Relaxed structures: amorphous Al0.5Ta0.5O1.22N0.52 on GaN

The learned potential PET-MAD made the insulator by melting and quenching. DFT then relaxed each cell, the stacks only partly.

A periodic stack with two interfaces, and hydrogen caps where the channel is cut (Al21Ga120H18N144O57Ta21), relaxed in r2SCAN:
381
Lattice="9.5674 5.5237 0 -9.5674 5.5237 0 0 0 45.6533" pbc="T T T"
Ga -1.526 2.794 0.041
Ga 1.631 2.758 0.026
Ga 0.03 5.504 0.043
Ga -0.005 10.998 0.018
Ga 3.241 5.509 0.05
Ga 6.399 5.588 0.069
N -3.167 1.921 0.63
N 3.255 1.894 0.618
N -4.788 4.647 0.63
N -1.612 4.645 0.6
N 0.013 7.355 0.644
N 3.238 7.396 0.59
N 0.014 1.814 0.663
N 1.629 4.6 0.689
N 4.834 4.628 0.677
N 7.952 4.613 0.655
N -3.175 7.385 0.655
N 1.609 10.103 0.656
Ga 0.003 1.833 2.602
Ga 3.204 1.849 2.569
Ga -3.19 1.856 2.594
Ga -4.788 4.611 2.58
Ga -1.601 4.614 2.586
Ga 1.601 4.599 2.614
Ga 4.789 4.598 2.608
Ga 7.972 4.602 2.601
Ga -3.191 7.371 2.59
Ga 0.003 7.367 2.586
Ga 3.194 7.376 2.571
Ga 1.6 10.121 2.586
N 0 0 3.237
N -4.784 2.762 3.237
N -1.595 2.762 3.237
N 1.595 2.762 3.237
N 4.784 2.762 3.237
N -6.378 5.524 3.237
N -3.189 5.524 3.237
N 0 5.524 3.237
N 3.189 5.524 3.237
N 6.378 5.524 3.237
N -1.595 8.286 3.237
N 1.595 8.286 3.237
Ga 0 0 5.194
Ga -4.784 2.762 5.194
Ga -1.595 2.762 5.194
Ga 1.595 2.762 5.194
Ga 4.784 2.762 5.194
Ga -6.378 5.524 5.194
Ga -3.189 5.524 5.194
Ga 0 5.524 5.194
Ga 3.189 5.524 5.194
Ga 6.378 5.524 5.194
Ga -1.595 8.286 5.194
Ga 1.595 8.286 5.194
N -3.189 1.841 5.835
N 0 1.841 5.835
N 3.189 1.841 5.835
N -7.973 4.603 5.835
N -4.784 4.603 5.835
N -1.595 4.603 5.835
N 1.595 4.603 5.835
N 4.784 4.603 5.835
N 7.973 4.603 5.835
N -3.189 7.365 5.835
N 0 7.365 5.835
N 3.189 7.365 5.835
Ga -3.189 1.841 7.792
Ga 0 1.841 7.792
Ga 3.189 1.841 7.792
Ga -7.973 4.603 7.792
Ga -4.784 4.603 7.792
Ga -1.595 4.603 7.792
Ga 1.595 4.603 7.792
Ga 4.784 4.603 7.792
Ga 7.973 4.603 7.792
Ga -3.189 7.365 7.792
Ga 0 7.365 7.792
Ga 3.189 7.365 7.792
N 0 0 8.432
N -4.784 2.762 8.432
N -1.595 2.762 8.432
N 1.595 2.762 8.432
N 4.784 2.762 8.432
N -6.378 5.524 8.432
N -3.189 5.524 8.432
N 0 5.524 8.432
N 3.189 5.524 8.432
N 6.378 5.524 8.432
N -1.595 8.286 8.432
N 1.595 8.286 8.432
Ga 0 0 10.389
Ga -4.784 2.762 10.389
Ga -1.595 2.762 10.389
Ga 1.595 2.762 10.389
Ga 4.784 2.762 10.389
Ga -6.378 5.524 10.389
Ga -3.189 5.524 10.389
Ga 0 5.524 10.389
Ga 3.189 5.524 10.389
Ga 6.378 5.524 10.389
Ga -1.595 8.286 10.389
Ga 1.595 8.286 10.389
N -3.189 1.841 11.029
N 0 1.841 11.029
N 3.189 1.841 11.029
N -7.973 4.603 11.029
N -4.784 4.603 11.029
N -1.595 4.603 11.029
N 1.595 4.603 11.029
N 4.784 4.603 11.029
N 7.973 4.603 11.029
N -3.189 7.365 11.029
N 0 7.365 11.029
N 3.189 7.365 11.029
H -3.189 1.841 12.049
H 0 1.841 12.049
H 3.189 1.841 12.049
H -7.973 4.603 12.049
H -1.595 4.603 12.049
H 4.784 4.603 12.049
H -3.189 7.365 12.049
H 0 7.365 12.049
H 3.189 7.365 12.049
H -3.189 1.841 16.009
H 0 1.841 16.009
H 3.189 1.841 16.009
H -7.973 4.603 16.009
H -1.595 4.603 16.009
H 4.784 4.603 16.009
H -3.189 7.365 16.009
H 0 7.365 16.009
H 3.189 7.365 16.009
N -3.189 1.841 17.029
N 0 1.841 17.029
N 3.189 1.841 17.029
N -7.973 4.603 17.029
N -4.784 4.603 17.029
N -1.595 4.603 17.029
N 1.595 4.603 17.029
N 4.784 4.603 17.029
N 7.973 4.603 17.029
N -3.189 7.365 17.029
N 0 7.365 17.029
N 3.189 7.365 17.029
Ga 0 0 17.669
Ga -4.784 2.762 17.669
Ga -1.595 2.762 17.669
Ga 1.595 2.762 17.669
Ga 4.784 2.762 17.669
Ga -6.378 5.524 17.669
Ga -3.189 5.524 17.669
Ga 0 5.524 17.669
Ga 3.189 5.524 17.669
Ga 6.378 5.524 17.669
Ga -1.595 8.286 17.669
Ga 1.595 8.286 17.669
N 0 0 19.626
N -4.784 2.762 19.626
N -1.595 2.762 19.626
N 1.595 2.762 19.626
N 4.784 2.762 19.626
N -6.378 5.524 19.626
N -3.189 5.524 19.626
N 0 5.524 19.626
N 3.189 5.524 19.626
N 6.378 5.524 19.626
N -1.595 8.286 19.626
N 1.595 8.286 19.626
Ga -3.189 1.841 20.266
Ga 0 1.841 20.266
Ga 3.189 1.841 20.266
Ga -7.973 4.603 20.266
Ga -4.784 4.603 20.266
Ga -1.595 4.603 20.266
Ga 1.595 4.603 20.266
Ga 4.784 4.603 20.266
Ga 7.973 4.603 20.266
Ga -3.189 7.365 20.266
Ga 0 7.365 20.266
Ga 3.189 7.365 20.266
N -3.189 1.841 22.223
N 0 1.841 22.223
N 3.189 1.841 22.223
N -7.973 4.603 22.223
N -4.784 4.603 22.223
N -1.595 4.603 22.223
N 1.595 4.603 22.223
N 4.784 4.603 22.223
N 7.973 4.603 22.223
N -3.189 7.365 22.223
N 0 7.365 22.223
N 3.189 7.365 22.223
Ga 0 0 22.863
Ga -4.784 2.762 22.863
Ga -1.595 2.762 22.863
Ga 1.595 2.762 22.863
Ga 4.784 2.762 22.863
Ga -6.378 5.524 22.863
Ga -3.189 5.524 22.863
Ga 0 5.524 22.863
Ga 3.189 5.524 22.863
Ga 6.378 5.524 22.863
Ga -1.595 8.286 22.863
Ga 1.595 8.286 22.863
N 0 0 24.82
N -4.784 2.762 24.82
N -1.595 2.762 24.82
N 1.595 2.762 24.82
N 4.784 2.762 24.82
N -6.378 5.524 24.82
N -3.189 5.524 24.82
N 0 5.524 24.82
N 3.189 5.524 24.82
N 6.378 5.524 24.82
N -1.595 8.286 24.82
N 1.595 8.286 24.82
Ga 7.973 4.604 25.421
Ga -0.016 1.848 25.452
Ga -3.194 1.852 25.475
Ga 3.188 1.856 25.464
Ga -4.782 4.588 25.461
Ga -1.598 4.598 25.477
Ga 1.586 4.612 25.493
Ga 4.783 4.593 25.458
Ga -3.186 7.357 25.472
Ga 0.002 7.357 25.482
Ga 3.199 7.36 25.487
Ga 1.584 10.118 25.455
N 7.966 4.607 27.33
N -0.07 1.861 27.375
N 3.168 1.868 27.43
N 4.79 4.549 27.399
N -4.831 4.551 27.409
N -1.629 4.573 27.417
N -3.16 7.321 27.415
N 6.336 7.373 27.431
N 1.559 10.092 27.41
N 1.559 4.622 27.471
N 0.003 7.333 27.453
N 3.21 7.312 27.452
Ga -6.414 5.521 27.912
Ga 1.526 2.762 28.042
Ga 6.38 5.504 27.953
Ga 9.518 5.551 28.001
Ga -1.573 8.318 28.003
Ga -1.655 2.763 28.11
Ga -3.227 5.464 28.084
Ga -0.07 5.499 28.136
Ga 3.208 5.46 28.073
Ga -4.74 8.243 28.092
Ga 1.608 8.219 28.076
Ga 4.76 8.261 28.163
O 1.05 2.758 29.802
O -6.464 5.599 29.804
O 6.488 5.554 29.792
O -1.545 8.673 29.816
N -0.07 0.112 29.884
O 3.453 5.201 29.898
O -0.572 5.42 29.937
O -2.002 2.816 30.026
N -3.493 5.291 29.952
N -4.524 8.054 30.006
N 1.879 8.312 29.965
O 4.813 7.981 30.107
Al -4.983 6.264 30.571
Ta -8.014 4.643 30.697
Al 6.342 7.043 30.791
Al -2.771 7.957 30.812
Al 8.012 4.796 30.892
Ta 0.055 1.866 31.099
Ta 4.614 4.268 31.091
Ta -1.953 4.849 31.053
Ta 3.179 7.754 31.336
O 6.525 3.924 31.725
O 7.81 6.468 31.794
O -2.317 6.642 31.844
O 4.959 6.23 31.881
O -0.032 9.663 31.918
N 1.447 0.955 32.031
O -0.416 3.509 32.096
N 2.689 9.374 32.157
O 3.53 3.436 32.259
O -5.113 6.428 32.307
O -2.8 4.514 32.893
O 2.778 6.722 32.958
Al 2.859 1.74 33.129
Al -3.602 6.155 33.283
Ta 0.99 10.023 33.585
Al 4.491 6.1 33.688
Al 0.033 3.793 33.815
O 0.191 5.566 34.036
O 1.612 3.024 34.185
O 1.023 8.306 34.231
N 5.951 4.934 34.329
O 9.02 5.384 34.295
O -7.212 5.624 34.281
O -2.72 7.352 34.273
N 5.628 7.52 34.305
Al 1.707 6.518 34.548
O -1.348 2.84 34.603
O -5.659 7.523 34.612
O -4.381 5.202 34.694
Ta 7.334 6.249 34.652
Ta -3.151 3.642 34.842
N 3.304 5.396 35.074
Al -3.231 8.765 35.209
Al -5.894 5.814 35.469
Ta -0.927 6.896 35.497
Ta 2.994 3.487 35.607
N -1.812 5.383 36.171
O 0.788 6.775 36.156
N -1.637 8.646 36.258
N 4.866 3.609 36.405
O -6.238 4.252 36.485
Ta 5.076 5.49 36.487
N 7.075 5.904 36.519
N -3.537 3.331 36.735
O -6.594 6.638 36.906
O 0.57 10.642 37.094
O 2.112 3.475 37.237
O 3.964 6.898 37.191
Ta -1.111 10.089 37.534
Al -7.333 5.147 37.699
Ta -5.23 3.15 37.772
Ta -2.522 4.692 37.833
Al 2.747 2.203 38.395
N -4.38 4.855 38.651
O 5.229 5.011 38.746
O -4.975 7.668 38.84
O -0.597 8.888 38.849
O 2.721 9.27 38.892
N -2.3 6.447 38.976
O -1.529 3.743 39.122
O 7.746 5.753 39.124
O -7.292 6.195 39.256
O 5.275 7.713 39.288
O 0.148 5.895 39.61
Al -0.811 7.382 39.596
N 2.695 3.63 39.875
Ta -3.967 6.266 39.858
Ta 4.557 3.712 40.004
Ta 6.262 6.373 40.029
Al -6.881 4.8 40.326
Al 1.45 4.893 40.278
Al -1.176 4.865 40.423
O -5.302 5.09 41.229
N -4.006 7.925 41.236
O 2.233 6.127 41.261
O 5.231 5.11 41.355
O -2.496 5.606 41.422
O -0.973 7.838 41.356
O -2.759 1.831 41.52
O 0.167 4.3 41.48
N 1.35 9.992 41.582
O 0.353 1.724 41.82
Ta -2.777 7.286 42.582
Ta 0.107 8.887 42.714
Ta -8.199 6.016 42.806
Al 0.069 3.135 42.869
Al -4.978 4.858 42.998
Ta 1.766 6.027 43.034
Al 5.011 4.821 43.14
Al -3.027 2.095 43.186
O -4.386 3.203 43.69
N -6.461 5.573 43.744
N 1.431 7.822 43.699
O -1.506 2.795 43.796
O 5.334 3.187 43.787
N 3.357 5.386 43.797
O -3.593 5.886 43.751
N -1.527 8.191 43.767
N 0.049 10.566 43.81
O 1.389 2.468 43.895
O 0.306 5.042 43.878
O 6.17 5.986 43.872
Ga -4.759 2.845 45.607
Ga 4.857 2.812 45.581
Ga -6.402 5.572 45.595
Ga -3.224 5.585 45.645
Ga -1.591 8.296 45.637
Ga 1.606 8.274 45.611

A periodic stack with two interfaces, and hydrogen caps where the channel is cut (Al21Ga120H18N144O57Ta21), relaxed in r2SCAN:
381
Lattice="9.5674 5.5237 0 -9.5674 5.5237 0 0 0 46.1829" pbc="T T T"
Ga -1.615 2.83 0.007
Ga 1.621 2.769 0.041
Ga -6.329 5.542 0.019
Ga 0.018 5.53 0.007
Ga 3.177 5.542 0.081
Ga 6.427 5.532 0.087
Ga -3.18 5.556 0.157
N -0.016 1.848 0.555
N -7.955 4.598 0.59
N -4.76 4.564 0.646
N 4.805 4.614 0.61
N 0.057 7.371 0.646
N -1.556 10.103 0.65
N -3.172 1.859 0.654
N -1.582 4.625 0.695
N 1.589 4.604 0.683
N -6.355 7.373 0.679
N -3.157 7.419 0.652
N 3.183 7.375 0.658
Ga -0.004 1.839 2.567
Ga -3.191 1.851 2.597
Ga -4.786 4.59 2.597
Ga -1.588 4.604 2.625
Ga 1.589 4.606 2.613
Ga 4.786 4.599 2.586
Ga -6.372 7.366 2.603
Ga -3.185 7.385 2.6
Ga 0.013 7.37 2.583
Ga 3.183 7.375 2.593
Ga -1.584 10.119 2.596
Ga 1.596 10.119 2.561
N 0 0 3.237
N -4.784 2.762 3.237
N -1.595 2.762 3.237
N 1.595 2.762 3.237
N 4.784 2.762 3.237
N -6.378 5.524 3.237
N -3.189 5.524 3.237
N 0 5.524 3.237
N 3.189 5.524 3.237
N 6.378 5.524 3.237
N -1.595 8.286 3.237
N 1.595 8.286 3.237
Ga 0 0 5.194
Ga -4.784 2.762 5.194
Ga -1.595 2.762 5.194
Ga 1.595 2.762 5.194
Ga 4.784 2.762 5.194
Ga -6.378 5.524 5.194
Ga -3.189 5.524 5.194
Ga 0 5.524 5.194
Ga 3.189 5.524 5.194
Ga 6.378 5.524 5.194
Ga -1.595 8.286 5.194
Ga 1.595 8.286 5.194
N -3.189 1.841 5.835
N 0 1.841 5.835
N 3.189 1.841 5.835
N -7.973 4.603 5.835
N -4.784 4.603 5.835
N -1.595 4.603 5.835
N 1.595 4.603 5.835
N 4.784 4.603 5.835
N 7.973 4.603 5.835
N -3.189 7.365 5.835
N 0 7.365 5.835
N 3.189 7.365 5.835
Ga -3.189 1.841 7.792
Ga 0 1.841 7.792
Ga 3.189 1.841 7.792
Ga -7.973 4.603 7.792
Ga -4.784 4.603 7.792
Ga -1.595 4.603 7.792
Ga 1.595 4.603 7.792
Ga 4.784 4.603 7.792
Ga 7.973 4.603 7.792
Ga -3.189 7.365 7.792
Ga 0 7.365 7.792
Ga 3.189 7.365 7.792
N 0 0 8.432
N -4.784 2.762 8.432
N -1.595 2.762 8.432
N 1.595 2.762 8.432
N 4.784 2.762 8.432
N -6.378 5.524 8.432
N -3.189 5.524 8.432
N 0 5.524 8.432
N 3.189 5.524 8.432
N 6.378 5.524 8.432
N -1.595 8.286 8.432
N 1.595 8.286 8.432
Ga 0 0 10.389
Ga -4.784 2.762 10.389
Ga -1.595 2.762 10.389
Ga 1.595 2.762 10.389
Ga 4.784 2.762 10.389
Ga -6.378 5.524 10.389
Ga -3.189 5.524 10.389
Ga 0 5.524 10.389
Ga 3.189 5.524 10.389
Ga 6.378 5.524 10.389
Ga -1.595 8.286 10.389
Ga 1.595 8.286 10.389
N -3.189 1.841 11.029
N 0 1.841 11.029
N 3.189 1.841 11.029
N -7.973 4.603 11.029
N -4.784 4.603 11.029
N -1.595 4.603 11.029
N 1.595 4.603 11.029
N 4.784 4.603 11.029
N 7.973 4.603 11.029
N -3.189 7.365 11.029
N 0 7.365 11.029
N 3.189 7.365 11.029
H -3.189 1.841 12.049
H 0 1.841 12.049
H 3.189 1.841 12.049
H -7.973 4.603 12.049
H -1.595 4.603 12.049
H 4.784 4.603 12.049
H -3.189 7.365 12.049
H 0 7.365 12.049
H 3.189 7.365 12.049
H -3.189 1.841 16.009
H 0 1.841 16.009
H 3.189 1.841 16.009
H -7.973 4.603 16.009
H -1.595 4.603 16.009
H 4.784 4.603 16.009
H -3.189 7.365 16.009
H 0 7.365 16.009
H 3.189 7.365 16.009
N -3.189 1.841 17.029
N 0 1.841 17.029
N 3.189 1.841 17.029
N -7.973 4.603 17.029
N -4.784 4.603 17.029
N -1.595 4.603 17.029
N 1.595 4.603 17.029
N 4.784 4.603 17.029
N 7.973 4.603 17.029
N -3.189 7.365 17.029
N 0 7.365 17.029
N 3.189 7.365 17.029
Ga 0 0 17.669
Ga -4.784 2.762 17.669
Ga -1.595 2.762 17.669
Ga 1.595 2.762 17.669
Ga 4.784 2.762 17.669
Ga -6.378 5.524 17.669
Ga -3.189 5.524 17.669
Ga 0 5.524 17.669
Ga 3.189 5.524 17.669
Ga 6.378 5.524 17.669
Ga -1.595 8.286 17.669
Ga 1.595 8.286 17.669
N 0 0 19.626
N -4.784 2.762 19.626
N -1.595 2.762 19.626
N 1.595 2.762 19.626
N 4.784 2.762 19.626
N -6.378 5.524 19.626
N -3.189 5.524 19.626
N 0 5.524 19.626
N 3.189 5.524 19.626
N 6.378 5.524 19.626
N -1.595 8.286 19.626
N 1.595 8.286 19.626
Ga -3.189 1.841 20.266
Ga 0 1.841 20.266
Ga 3.189 1.841 20.266
Ga -7.973 4.603 20.266
Ga -4.784 4.603 20.266
Ga -1.595 4.603 20.266
Ga 1.595 4.603 20.266
Ga 4.784 4.603 20.266
Ga 7.973 4.603 20.266
Ga -3.189 7.365 20.266
Ga 0 7.365 20.266
Ga 3.189 7.365 20.266
N -3.189 1.841 22.223
N 0 1.841 22.223
N 3.189 1.841 22.223
N -7.973 4.603 22.223
N -4.784 4.603 22.223
N -1.595 4.603 22.223
N 1.595 4.603 22.223
N 4.784 4.603 22.223
N 7.973 4.603 22.223
N -3.189 7.365 22.223
N 0 7.365 22.223
N 3.189 7.365 22.223
Ga 0 0 22.863
Ga -4.784 2.762 22.863
Ga -1.595 2.762 22.863
Ga 1.595 2.762 22.863
Ga 4.784 2.762 22.863
Ga -6.378 5.524 22.863
Ga -3.189 5.524 22.863
Ga 0 5.524 22.863
Ga 3.189 5.524 22.863
Ga 6.378 5.524 22.863
Ga -1.595 8.286 22.863
Ga 1.595 8.286 22.863
N 0 0 24.82
N -4.784 2.762 24.82
N -1.595 2.762 24.82
N 1.595 2.762 24.82
N 4.784 2.762 24.82
N -6.378 5.524 24.82
N -3.189 5.524 24.82
N 0 5.524 24.82
N 3.189 5.524 24.82
N 6.378 5.524 24.82
N -1.595 8.286 24.82
N 1.595 8.286 24.82
Ga 3.187 1.846 25.445
Ga -7.981 4.612 25.428
Ga 7.978 4.617 25.437
Ga 0.006 7.352 25.449
Ga 6.382 7.358 25.441
Ga 0.002 1.838 25.479
Ga -4.78 4.607 25.478
Ga -1.598 4.615 25.519
Ga 1.59 4.619 25.529
Ga 4.768 4.611 25.496
Ga 3.199 7.342 25.456
Ga -3.212 7.365 25.453
N 1.567 10.14 27.345
N -0.014 1.84 27.443
N 3.155 1.846 27.36
N -4.799 4.601 27.445
N 4.73 4.642 27.439
N 7.987 4.622 27.36
N 3.2 7.315 27.397
N 6.377 7.342 27.366
N -3.25 7.392 27.378
N 0.014 7.355 27.403
N -1.642 4.627 27.526
N 1.543 4.639 27.519
Ga -1.622 8.285 27.848
Ga 1.635 8.313 27.885
Ga -1.638 2.747 28.018
Ga 1.598 2.765 28.031
Ga -6.41 5.548 27.979
Ga 6.368 5.479 28.019
Ga 4.772 8.262 27.969
Ga 4.728 2.783 28.092
Ga 0.006 11.024 28.113
Ga -3.269 5.592 28.186
Ga -0.071 5.563 28.234
Ga 3.162 5.523 28.277
O -1.594 8.371 29.683
O 2.05 8.39 29.722
O 4.257 2.971 29.789
O -6.72 5.514 29.767
O 5.075 7.938 29.779
O -1.631 2.393 29.907
O 1.432 2.751 29.932
N 6.575 5.368 29.923
N -3.337 6.03 30.005
N -9.488 5.519 30.068
N 2.752 5.543 30.234
N -0.278 6.051 30.204
Al 0.007 1.862 30.53
Al 2.931 3.466 30.722
Ta 1.343 6.897 30.831
Ta 6.282 7.058 30.806
Ta -1.557 9.845 30.874
Ta -7.707 4.571 31.013
Ta -2.045 6.684 31.08
O 0.506 8.722 31.541
O -5.994 4.215 31.967
Al 3.474 5.529 32.099
N -0.234 2.549 32.232
O 7.746 5.914 32.185
N -2.273 8.556 32.156
O 5.027 6.343 32.274
O -8.307 5.771 32.439
O -3.241 2.864 32.457
N 3.325 3.776 32.491
N -2.461 5.334 32.568
N 1.922 6.518 32.655
Ta -4.462 5.009 32.809
Ta -1.414 3.665 33.172
O -5.179 6.63 33.191
Ta -0.208 0.848 33.463
Al 6.085 6.964 33.65
Al 4.029 2.771 33.818
Al -2.429 9.355 33.797
O -0.614 10.007 34.13
O -0.112 4.684 34.153
O -1.788 2.164 34.321
Ta 1.051 6.133 34.325
O 6.517 5.381 34.445
O -4.554 4.28 34.552
O -3.811 8.48 34.604
O 0.785 1.375 34.91
O -0.024 7.514 34.918
O 5.075 7.245 35.147
Al 0.48 9.136 35.329
O 2.431 5.821 35.477
O 2.272 8.826 35.498
N 3.287 2.945 35.699
Ta -5.459 3.397 35.988
Al 6.023 5.961 36.02
Al 1.622 2.205 36.189
Al 5.064 2.953 36.234
Al 2.522 4.521 36.652
O -0.295 9.897 36.715
N 0.847 3.755 36.842
O -5.812 5.045 36.878
O 5.477 4.559 36.981
O 7.298 6.548 37.104
O -3.968 7.287 37.37
O 1.252 0.987 37.469
O -4.481 2.706 37.506
Ta -0.538 0.327 37.8
N -1.959 5.032 37.845
O 3.153 5.11 38.13
Ta -0.374 4.057 38.261
Al -3.084 2.192 38.526
Al 4.758 4.941 38.6
Ta -6.429 5.702 38.591
Ta -3.201 6.193 38.655
N -1.079 2.301 38.916
O 3.022 1.967 39.186
N -7.687 4.539 39.342
O 5.819 6.175 39.376
O -0.92 10.486 39.363
N -4.745 5.256 39.516
O 0.455 4.847 39.731
O -2.349 7.362 39.83
O -3.096 3.167 40.093
O 4.872 3.962 40.095
Al 3.549 2.814 40.593
Ta 0.648 10.279 40.731
Ta -1.322 2.4 40.948
Al -4.453 4.003 40.892
O -0.002 1.092 41.145
Ta 5.908 5.364 41.263
Al -1.716 8.084 41.264
Al 1.023 4.857 41.376
O -0.017 8.62 41.521
O 3.918 8.351 41.646
N 2.41 3.718 41.705
O -5.408 7.159 41.787
O -0.671 3.961 41.94
N 6.89 6.966 41.963
N -2.441 9.625 42.02
O -7.675 4.983 42.063
O -3.764 4.9 42.29
O 1.42 6.353 42.254
O -1.452 6.659 42.307
O 4.419 5.577 42.384
Ta 3.325 7.278 43.062
Ta -1.761 5.041 43.348
Al 0.17 7.289 43.27
Ta -4.875 6.328 43.355
Ta 3.139 3.773 43.477
Al -1.556 10.037 43.64
Al -3.096 1.808 43.723
Al -7.83 4.63 43.73
N 1.749 8.263 44.08
N -4.937 8.177 44.22
O 0.078 10.749 44.239
O -2.034 3.151 44.324
N -6.293 5.495 44.307
N 4.744 7.748 44.271
O -1.188 8.427 44.313
O 1.749 2.981 44.403
O 2.993 5.475 44.407
N -0.335 5.667 44.356
O 6.925 5.725 44.452
O -3.224 5.816 44.49
Ga 4.771 8.241 46.117
Ga -4.766 8.284 46.123
Ga 1.628 8.258 46.062
Ga 0.008 11.034 46.14
Ga -1.52 8.254 46.155
